Relaxed structures from a DFT study of SiH2Cl2 adsorbed on hydroxylated wurtzite ZnO(10-10), with 3.0 terminal OH, 3.0 bridging OH and 3.0 H2O per nm²

They can include metastable forms and reference structures, such as a clean host or a free molecule. Learned potentials proposed many of the starting structures, and made any amorphous part.

A slab (Cl2H34O80SiZn64), relaxed in r2SCAN+rVV10 with the first 88 atoms held:
181
Lattice="12.9027 0 0 0 10.3924 0 0 0 35" pbc="T T F"
H 1.854 4.167 5.003
H 8.318 4.17 5.008
H 1.847 9.373 5
H 8.319 9.37 5.009
H 6.069 4.037 5.57
H 12.515 4.037 5.569
H 6.075 9.238 5.571
H 12.517 9.236 5.568
O 1.286 4.003 5.761
O 5.088 4.026 5.765
O 7.744 4.007 5.762
O 11.533 4.026 5.764
O 1.282 9.206 5.76
O 5.092 9.226 5.764
O 7.747 9.205 5.763
O 11.533 9.224 5.76
H 4.942 3.122 6.176
H 11.389 3.121 6.174
H 4.946 8.321 6.171
H 11.388 8.32 6.169
H 1.544 2.453 6.562
H 7.999 2.456 6.565
H 1.546 7.647 6.561
H 8.002 7.651 6.565
O 4.84 1.925 7.349
O 11.291 1.925 7.347
Zn 1.596 5.087 7.326
Zn 8.048 5.091 7.327
O 4.841 7.121 7.347
O 11.292 7.121 7.347
Zn 1.595 10.286 7.326
Zn 8.048 10.287 7.33
Zn 4.858 0.016 7.388
Zn 11.307 0.016 7.384
O 1.598 1.899 7.387
O 8.049 1.902 7.389
Zn 4.857 5.213 7.388
Zn 11.308 5.212 7.388
O 1.599 7.095 7.386
O 8.051 7.097 7.39
Zn 3.285 2.573 8.286
Zn 6.37 2.577 8.334
Zn 9.738 2.574 8.288
Zn 12.822 2.575 8.333
O 3.223 4.545 8.29
O 9.675 4.546 8.292
Zn 3.287 7.769 8.285
Zn 6.372 7.772 8.333
Zn 9.739 7.77 8.288
Zn 12.823 7.772 8.332
O 3.223 9.742 8.289
O 9.676 9.742 8.292
O 0.008 4.541 8.365
O 6.46 4.542 8.366
O 0.007 9.737 8.365
O 6.46 9.737 8.367
O 3.217 1.942 10.145
O 9.669 1.943 10.146
O 3.217 7.139 10.144
O 9.669 7.139 10.147
O 0 1.941 10.18
O 6.451 1.942 10.181
Zn 0.002 5.164 10.217
Zn 3.221 5.161 10.169
Zn 6.453 5.164 10.218
Zn 9.673 5.161 10.171
O 0 7.138 10.18
O 6.451 7.138 10.181
Zn 0.001 10.359 10.217
Zn 3.221 10.357 10.169
Zn 6.452 10.36 10.218
Zn 9.673 10.357 10.171
Zn 1.617 2.58 11.08
Zn 4.825 2.575 11.082
Zn 8.068 2.58 11.08
Zn 11.278 2.576 11.082
O 1.624 4.546 11.136
O 4.824 4.545 11.131
O 8.075 4.546 11.136
O 11.277 4.545 11.132
Zn 1.617 7.777 11.079
Zn 4.826 7.771 11.081
Zn 8.068 7.777 11.08
Zn 11.279 7.772 11.082
O 1.623 9.742 11.136
O 4.824 9.74 11.131
O 8.075 9.743 11.136
O 11.276 9.74 11.132
O 1.599 1.962 12.952
O 4.845 1.96 12.958
O 8.049 1.962 12.952
O 11.293 1.958 12.955
Zn 1.607 5.191 12.987
Zn 4.843 5.183 12.984
Zn 8.061 5.19 12.989
Zn 11.293 5.184 12.984
O 1.6 7.16 12.952
O 4.845 7.156 12.956
O 8.05 7.159 12.952
O 11.296 7.156 12.957
Zn 1.609 10.386 12.989
Zn 4.844 10.38 12.984
Zn 8.059 10.385 12.99
Zn 11.292 10.379 12.985
Zn 3.218 2.583 13.874
Zn 6.452 2.579 13.92
Zn 9.668 2.582 13.878
Zn 12.899 2.58 13.912
O 0.003 4.558 13.927
O 3.221 4.556 13.898
O 6.455 4.557 13.927
O 9.675 4.555 13.901
Zn -0.001 7.775 13.917
Zn 3.219 7.78 13.875
Zn 6.451 7.776 13.918
Zn 9.669 7.779 13.877
O 0.004 9.752 13.925
O 3.224 9.753 13.903
O 6.454 9.755 13.932
O 9.673 9.752 13.904
O 3.21 1.958 15.723
O 9.661 1.957 15.724
Zn 3.296 5.197 15.74
Zn 9.755 5.19 15.747
O 3.215 7.161 15.725
O 9.664 7.154 15.724
Zn 3.304 10.384 15.748
O 6.45 1.964 15.8
O 12.898 1.961 15.788
Zn 6.39 5.187 15.787
Zn 12.835 5.187 15.786
O -0.001 7.159 15.794
O 6.448 7.161 15.795
Zn 6.389 10.383 15.793
Zn 9.751 10.385 15.752
Zn 12.835 10.381 15.783
Zn 1.617 2.51 16.749
Zn 4.816 2.635 16.69
Zn 11.265 2.63 16.698
O 1.621 4.515 16.69
O 4.828 4.543 16.718
O 8.077 4.512 16.683
O 11.287 4.538 16.732
Zn 4.82 7.833 16.703
Zn 11.267 7.825 16.702
O 1.621 9.707 16.691
O 4.835 9.743 16.745
O 8.072 9.706 16.697
O 11.287 9.734 16.731
Zn 8.076 2.509 16.774
Zn 1.623 7.699 16.764
Zn 8.076 7.7 16.767
H 1.673 5.068 17.516
H 8.127 5.07 17.507
H 1.666 10.26 17.514
H 8.128 10.262 17.521
H 4.725 0.544 17.917
H 11.198 0.539 17.909
H 4.737 5.731 17.882
H 11.187 5.736 17.915
O 1.919 1.432 18.323
O 4.542 1.448 18.318
O 8.405 1.408 18.321
O 11.052 1.443 18.319
O 1.941 6.611 18.324
O 4.593 6.628 18.314
O 8.389 6.605 18.319
O 11.04 6.64 18.323
H 3.548 1.439 18.477
H 10.067 1.451 18.51
H 3.609 6.642 18.505
H 10.058 6.648 18.52
H 1.339 1.586 19.073
H 7.86 1.609 19.087
H 7.799 6.724 19.068
H 1.386 6.776 19.091
H 3.692 3.911 19.275
Cl 6.537 3.947 19.784
Si 4.597 3.709 20.419
H 4.473 2.397 21.065
Cl 4.176 5.143 21.813

A slab (Cl2H34O80SiZn64), relaxed in r2SCAN+rVV10 with the first 88 atoms held:
181
Lattice="12.9027 0 0 0 10.3924 0 0 0 35" pbc="T T F"
H 1.854 4.167 5.003
H 8.318 4.17 5.008
H 1.847 9.373 5
H 8.319 9.37 5.009
H 6.069 4.037 5.57
H 12.515 4.037 5.569
H 6.075 9.238 5.571
H 12.517 9.236 5.568
O 1.286 4.003 5.761
O 5.088 4.026 5.765
O 7.744 4.007 5.762
O 11.533 4.026 5.764
O 1.282 9.206 5.76
O 5.092 9.226 5.764
O 7.747 9.205 5.763
O 11.533 9.224 5.76
H 4.942 3.122 6.176
H 11.389 3.121 6.174
H 4.946 8.321 6.171
H 11.388 8.32 6.169
H 1.544 2.453 6.562
H 7.999 2.456 6.565
H 1.546 7.647 6.561
H 8.002 7.651 6.565
O 4.84 1.925 7.349
O 11.291 1.925 7.347
Zn 1.596 5.087 7.326
Zn 8.048 5.091 7.327
O 4.841 7.121 7.347
O 11.292 7.121 7.347
Zn 1.595 10.286 7.326
Zn 8.048 10.287 7.33
Zn 4.858 0.016 7.388
Zn 11.307 0.016 7.384
O 1.598 1.899 7.387
O 8.049 1.902 7.389
Zn 4.857 5.213 7.388
Zn 11.308 5.212 7.388
O 1.599 7.095 7.386
O 8.051 7.097 7.39
Zn 3.285 2.573 8.286
Zn 6.37 2.577 8.334
Zn 9.738 2.574 8.288
Zn 12.822 2.575 8.333
O 3.223 4.545 8.29
O 9.675 4.546 8.292
Zn 3.287 7.769 8.285
Zn 6.372 7.772 8.333
Zn 9.739 7.77 8.288
Zn 12.823 7.772 8.332
O 3.223 9.742 8.289
O 9.676 9.742 8.292
O 0.008 4.541 8.365
O 6.46 4.542 8.366
O 0.007 9.737 8.365
O 6.46 9.737 8.367
O 3.217 1.942 10.145
O 9.669 1.943 10.146
O 3.217 7.139 10.144
O 9.669 7.139 10.147
O 0 1.941 10.18
O 6.451 1.942 10.181
Zn 0.002 5.164 10.217
Zn 3.221 5.161 10.169
Zn 6.453 5.164 10.218
Zn 9.673 5.161 10.171
O 0 7.138 10.18
O 6.451 7.138 10.181
Zn 0.001 10.359 10.217
Zn 3.221 10.357 10.169
Zn 6.452 10.36 10.218
Zn 9.673 10.357 10.171
Zn 1.617 2.58 11.08
Zn 4.825 2.575 11.082
Zn 8.068 2.58 11.08
Zn 11.278 2.576 11.082
O 1.624 4.546 11.136
O 4.824 4.545 11.131
O 8.075 4.546 11.136
O 11.277 4.545 11.132
Zn 1.617 7.777 11.079
Zn 4.826 7.771 11.081
Zn 8.068 7.777 11.08
Zn 11.279 7.772 11.082
O 1.623 9.742 11.136
O 4.824 9.74 11.131
O 8.075 9.743 11.136
O 11.276 9.74 11.132
O 1.601 1.959 12.946
O 8.048 7.156 12.949
Zn 11.294 -0.001 12.979
O 4.846 1.96 12.953
O 8.077 1.964 12.967
O 11.286 1.967 12.965
Zn 1.619 5.199 12.984
Zn 4.841 5.181 12.986
Zn 8.059 5.186 12.989
Zn 11.283 5.183 12.987
O 1.599 7.167 12.951
O 4.839 7.153 12.954
O 11.289 7.159 12.959
Zn 1.6 10.385 12.989
Zn 4.826 10.381 12.978
Zn 8.058 10.388 12.984
Zn 0.003 2.603 13.898
Zn 3.219 2.583 13.878
Zn 6.457 2.584 13.906
Zn 9.681 2.576 13.937
O 9.666 4.546 13.906
O 0.007 4.577 13.91
O 3.222 4.555 13.904
O 6.455 4.559 13.926
Zn -0.001 7.775 13.909
Zn 3.22 7.778 13.883
Zn 6.446 7.762 13.924
Zn 9.659 7.778 13.87
O 6.446 9.74 13.89
O 3.21 9.751 13.903
O 9.683 9.758 13.914
O 12.89 9.756 13.948
Zn 9.655 0.022 15.733
O 3.219 1.954 15.717
O 3.202 7.149 15.726
O 9.637 7.153 15.715
Zn 6.339 10.389 15.734
Zn 0.011 0.059 15.77
O 0.016 1.994 15.761
O 6.463 1.96 15.768
O 9.709 1.963 15.822
Zn 3.303 5.183 15.756
Zn 6.389 5.164 15.798
Zn 9.72 5.173 15.755
Zn 12.857 5.18 15.776
O 6.446 7.136 15.793
O 0.005 7.173 15.79
Zn 3.293 10.386 15.752
O 8.023 9.68 16.608
Zn 4.83 2.617 16.69
O 1.623 4.507 16.695
O 4.832 4.524 16.732
O 8.066 4.472 16.718
O 11.285 4.58 16.692
Zn 11.254 7.681 16.68
Zn 4.817 7.809 16.703
O 1.608 9.715 16.712
O 4.826 9.719 16.715
O 11.286 9.682 16.686
Zn 1.632 2.502 16.789
Zn 8.072 2.472 16.831
Zn 11.322 2.662 16.802
Zn 1.629 7.712 16.78
Zn 8.055 7.697 16.794
H 7.968 10.241 17.437
H 8.114 5.035 17.54
H 1.665 5.064 17.52
H 1.71 10.309 17.52
H 11.191 10.038 17.594
H 4.778 0.523 17.899
H 4.729 5.729 17.93
H 11.183 5.718 17.966
O 8.025 1.255 18.323
O 2.027 1.375 18.299
O 4.655 1.427 18.314
O 1.915 6.608 18.324
O 4.571 6.636 18.322
O 8.393 6.565 18.305
O 11.011 6.628 18.349
H 3.675 1.44 18.532
H 3.59 6.642 18.518
H 10.01 6.625 18.505
Cl 11.717 1.753 18.804
H 9.108 0.15 18.942
H 7.261 1.38 18.896
H 1.359 1.481 18.986
H 1.358 6.765 19.091
H 7.976 6.805 19.138
O 9.643 9.707 19.057
H 11.743 9.003 20.283
Si 10.35 9.441 20.499
H 10.24 0.203 21.409
Cl 9.387 7.862 21.425

A slab (Cl2H34O80SiZn64), relaxed in r2SCAN+rVV10 with the first 88 atoms held:
181
Lattice="12.9027 0 0 0 10.3924 0 0 0 35" pbc="T T F"
H 1.854 4.167 5.003
H 8.318 4.17 5.008
H 1.847 9.373 5
H 8.319 9.37 5.009
H 6.069 4.037 5.57
H 12.515 4.037 5.569
H 6.075 9.238 5.571
H 12.517 9.236 5.568
O 1.286 4.003 5.761
O 5.088 4.026 5.765
O 7.744 4.007 5.762
O 11.533 4.026 5.764
O 1.282 9.206 5.76
O 5.092 9.226 5.764
O 7.747 9.205 5.763
O 11.533 9.224 5.76
H 4.942 3.122 6.176
H 11.389 3.121 6.174
H 4.946 8.321 6.171
H 11.388 8.32 6.169
H 1.544 2.453 6.562
H 7.999 2.456 6.565
H 1.546 7.647 6.561
H 8.002 7.651 6.565
O 4.84 1.925 7.349
O 11.291 1.925 7.347
Zn 1.596 5.087 7.326
Zn 8.048 5.091 7.327
O 4.841 7.121 7.347
O 11.292 7.121 7.347
Zn 1.595 10.286 7.326
Zn 8.048 10.287 7.33
Zn 4.858 0.016 7.388
Zn 11.307 0.016 7.384
O 1.598 1.899 7.387
O 8.049 1.902 7.389
Zn 4.857 5.213 7.388
Zn 11.308 5.212 7.388
O 1.599 7.095 7.386
O 8.051 7.097 7.39
Zn 3.285 2.573 8.286
Zn 6.37 2.577 8.334
Zn 9.738 2.574 8.288
Zn 12.822 2.575 8.333
O 3.223 4.545 8.29
O 9.675 4.546 8.292
Zn 3.287 7.769 8.285
Zn 6.372 7.772 8.333
Zn 9.739 7.77 8.288
Zn 12.823 7.772 8.332
O 3.223 9.742 8.289
O 9.676 9.742 8.292
O 0.008 4.541 8.365
O 6.46 4.542 8.366
O 0.007 9.737 8.365
O 6.46 9.737 8.367
O 3.217 1.942 10.145
O 9.669 1.943 10.146
O 3.217 7.139 10.144
O 9.669 7.139 10.147
O 0 1.941 10.18
O 6.451 1.942 10.181
Zn 0.002 5.164 10.217
Zn 3.221 5.161 10.169
Zn 6.453 5.164 10.218
Zn 9.673 5.161 10.171
O 0 7.138 10.18
O 6.451 7.138 10.181
Zn 0.001 10.359 10.217
Zn 3.221 10.357 10.169
Zn 6.452 10.36 10.218
Zn 9.673 10.357 10.171
Zn 1.617 2.58 11.08
Zn 4.825 2.575 11.082
Zn 8.068 2.58 11.08
Zn 11.278 2.576 11.082
O 1.624 4.546 11.136
O 4.824 4.545 11.131
O 8.075 4.546 11.136
O 11.277 4.545 11.132
Zn 1.617 7.777 11.079
Zn 4.826 7.771 11.081
Zn 8.068 7.777 11.08
Zn 11.279 7.772 11.082
O 1.623 9.742 11.136
O 4.824 9.74 11.131
O 8.075 9.743 11.136
O 11.276 9.74 11.132
O 8.052 1.963 12.949
O 8.057 7.158 12.948
O 1.602 1.964 12.959
O 4.839 1.962 12.956
O 11.287 1.954 12.95
Zn 1.613 5.189 12.991
Zn 4.836 5.186 12.986
Zn 8.057 5.19 12.99
Zn 11.285 5.186 12.982
O 1.603 7.159 12.957
O 4.841 7.158 12.957
O 11.3 7.158 12.961
Zn 1.608 10.384 12.99
Zn 4.84 10.381 12.98
Zn 8.063 10.389 12.987
Zn 11.286 10.375 12.982
Zn 3.221 2.595 13.876
Zn 6.452 2.589 13.902
Zn 9.669 2.579 13.884
Zn 12.888 2.588 13.899
O -0.001 4.563 13.917
O 3.223 4.565 13.923
O 6.449 4.566 13.931
O 9.669 4.552 13.899
Zn 0.002 7.764 13.929
Zn 3.22 7.773 13.886
Zn 6.456 7.778 13.903
Zn 9.671 7.78 13.881
O -0.001 9.741 13.914
O 3.223 9.749 13.904
O 6.452 9.755 13.918
O 9.67 9.752 13.906
Zn 3.322 0.005 15.741
O 3.237 1.965 15.735
O 9.659 1.954 15.727
Zn 9.743 5.184 15.747
O 9.67 7.148 15.722
O 3.223 7.16 15.747
Zn 6.404 0.003 15.769
O 6.451 1.973 15.771
O 12.867 1.952 15.767
Zn 3.294 5.194 15.784
Zn 6.38 5.198 15.793
Zn 12.827 5.176 15.784
O 0.026 7.152 15.823
O 6.461 7.168 15.776
Zn 9.745 10.383 15.758
Zn 12.785 10.381 15.761
O 1.611 4.479 16.628
O 1.608 9.757 16.62
Zn 1.606 2.476 16.676
Zn 11.26 2.62 16.736
Zn 4.841 2.663 16.692
O 8.064 4.514 16.691
O 11.278 4.527 16.719
Zn 11.27 7.809 16.722
Zn 4.846 7.852 16.68
O 8.065 9.704 16.691
O 11.274 9.714 16.734
O 4.847 9.764 16.735
Zn 8.069 2.512 16.759
O 4.834 4.567 16.765
Zn 1.636 7.733 16.752
Zn 8.083 7.702 16.766
H 8.117 5.076 17.514
H 1.615 10.181 17.502
H 8.106 10.273 17.511
H 1.545 4.692 17.606
H 4.846 0.522 17.858
H 11.174 5.702 17.899
H 11.153 0.538 17.96
H 4.734 5.796 17.971
O 4.836 1.434 18.308
O 8.329 1.399 18.308
O 10.972 1.444 18.335
O 8.371 6.598 18.315
O 11.034 6.607 18.311
O 4.715 6.722 18.347
H 9.986 1.439 18.512
H 10.058 6.621 18.525
H 3.786 6.902 18.642
O 2.116 7.393 18.594
H 3.962 1.497 18.737
Cl 1.689 1.632 18.768
H 7.733 1.548 19.047
H 1.635 6.075 19.033
O 1.38 5.08 19.134
H 7.795 6.755 19.068
H 1.791 8.036 19.231
H 12.092 3.935 19.774
Si 0.396 4.579 20.333
H 1.106 3.696 21.275
Cl 12.703 6.235 21.41

A slab (Cl2H34O80SiZn64), relaxed in r2SCAN+rVV10 with the first 88 atoms held:
181
Lattice="12.9027 0 0 0 10.3924 0 0 0 35" pbc="T T F"
H 1.854 4.167 5.003
H 8.318 4.17 5.008
H 1.847 9.373 5
H 8.319 9.37 5.009
H 6.069 4.037 5.57
H 12.515 4.037 5.569
H 6.075 9.238 5.571
H 12.517 9.236 5.568
O 1.286 4.003 5.761
O 5.088 4.026 5.765
O 7.744 4.007 5.762
O 11.533 4.026 5.764
O 1.282 9.206 5.76
O 5.092 9.226 5.764
O 7.747 9.205 5.763
O 11.533 9.224 5.76
H 4.942 3.122 6.176
H 11.389 3.121 6.174
H 4.946 8.321 6.171
H 11.388 8.32 6.169
H 1.544 2.453 6.562
H 7.999 2.456 6.565
H 1.546 7.647 6.561
H 8.002 7.651 6.565
O 4.84 1.925 7.349
O 11.291 1.925 7.347
Zn 1.596 5.087 7.326
Zn 8.048 5.091 7.327
O 4.841 7.121 7.347
O 11.292 7.121 7.347
Zn 1.595 10.286 7.326
Zn 8.048 10.287 7.33
Zn 4.858 0.016 7.388
Zn 11.307 0.016 7.384
O 1.598 1.899 7.387
O 8.049 1.902 7.389
Zn 4.857 5.213 7.388
Zn 11.308 5.212 7.388
O 1.599 7.095 7.386
O 8.051 7.097 7.39
Zn 3.285 2.573 8.286
Zn 6.37 2.577 8.334
Zn 9.738 2.574 8.288
Zn 12.822 2.575 8.333
O 3.223 4.545 8.29
O 9.675 4.546 8.292
Zn 3.287 7.769 8.285
Zn 6.372 7.772 8.333
Zn 9.739 7.77 8.288
Zn 12.823 7.772 8.332
O 3.223 9.742 8.289
O 9.676 9.742 8.292
O 0.008 4.541 8.365
O 6.46 4.542 8.366
O 0.007 9.737 8.365
O 6.46 9.737 8.367
O 3.217 1.942 10.145
O 9.669 1.943 10.146
O 3.217 7.139 10.144
O 9.669 7.139 10.147
O 0 1.941 10.18
O 6.451 1.942 10.181
Zn 0.002 5.164 10.217
Zn 3.221 5.161 10.169
Zn 6.453 5.164 10.218
Zn 9.673 5.161 10.171
O 0 7.138 10.18
O 6.451 7.138 10.181
Zn 0.001 10.359 10.217
Zn 3.221 10.357 10.169
Zn 6.452 10.36 10.218
Zn 9.673 10.357 10.171
Zn 1.617 2.58 11.08
Zn 4.825 2.575 11.082
Zn 8.068 2.58 11.08
Zn 11.278 2.576 11.082
O 1.624 4.546 11.136
O 4.824 4.545 11.131
O 8.075 4.546 11.136
O 11.277 4.545 11.132
Zn 1.617 7.777 11.079
Zn 4.826 7.771 11.081
Zn 8.068 7.777 11.08
Zn 11.279 7.772 11.082
O 1.623 9.742 11.136
O 4.824 9.74 11.131
O 8.075 9.743 11.136
O 11.276 9.74 11.132
O 8.053 7.157 12.947
Zn 8.072 0.004 12.984
O 1.596 1.963 12.951
O 4.837 1.964 12.96
O 8.047 1.972 12.954
O 11.288 1.957 12.955
Zn 1.606 5.191 12.984
Zn 4.843 5.197 12.977
Zn 8.059 5.19 12.986
Zn 11.284 5.186 12.981
O 1.618 7.159 12.964
O 4.836 7.165 12.962
O 11.299 7.157 12.957
Zn 1.599 10.385 12.985
Zn 4.832 10.381 12.985
Zn 11.291 10.377 12.987
Zn 3.209 2.583 13.875
Zn 6.448 2.577 13.917
Zn 9.669 2.583 13.885
Zn 12.894 2.57 13.921
O -0.001 4.548 13.904
O 3.231 4.561 13.909
O 6.443 4.558 13.934
O 9.667 4.556 13.903
Zn 0.006 7.774 13.92
Zn 3.225 7.777 13.922
Zn 6.454 7.802 13.896
Zn 9.671 7.779 13.881
O 3.211 9.747 13.894
O 0.001 9.75 13.927
O 6.459 9.776 13.909
O 9.673 9.752 13.906
O 3.188 1.967 15.725
O 9.648 1.954 15.728
Zn 3.204 5.221 15.726
O 9.666 7.154 15.723
Zn 3.256 10.378 15.738
O 12.89 1.938 15.788
O 6.448 1.987 15.803
Zn 9.753 5.192 15.752
Zn 12.808 5.187 15.757
Zn 6.477 5.252 15.75
O 0.015 7.154 15.789
O 3.251 7.161 15.798
O 6.461 7.188 15.759
Zn 6.407 10.389 15.774
Zn 9.751 10.381 15.759
Zn 12.836 10.358 15.796
O 1.592 4.487 16.637
Zn 4.802 2.491 16.717
Zn 11.263 2.613 16.701
O 4.841 4.498 16.667
O 8.068 4.52 16.699
O 11.282 4.523 16.722
Zn 11.277 7.812 16.698
O 1.613 9.66 16.709
O 8.069 9.707 16.696
O 11.281 9.721 16.735
O 4.825 9.786 16.666
Zn 1.596 2.505 16.783
Zn 8.078 2.521 16.794
Zn 1.633 7.66 16.843
Zn 8.074 7.703 16.789
Zn 4.857 7.869 16.77
H 1.567 5.068 17.466
H 8.15 5.111 17.513
H 1.649 10.233 17.526
H 8.116 10.265 17.521
H 4.813 4.87 17.569
H 4.665 0.481 17.929
H 11.184 0.532 17.924
H 11.206 5.719 17.908
O 1.867 1.358 18.305
O 4.487 1.382 18.34
O 8.382 1.403 18.326
O 11.031 1.437 18.324
O 1.682 6.422 18.323
O 8.433 6.568 18.298
O 11.072 6.622 18.322
H 3.491 1.387 18.496
H 10.048 1.443 18.518
H 10.091 6.632 18.533
Cl 5.146 7.035 18.811
H 0.95 6.536 18.938
H 2.902 5.269 19.03
H 7.755 6.653 18.979
H 1.342 1.553 19.085
H 7.822 1.585 19.086
O 3.295 4.374 19.177
Cl 6.266 3.826 19.704
Si 4.321 4.097 20.408
H 3.966 2.808 21.027
H 4.376 5.204 21.379
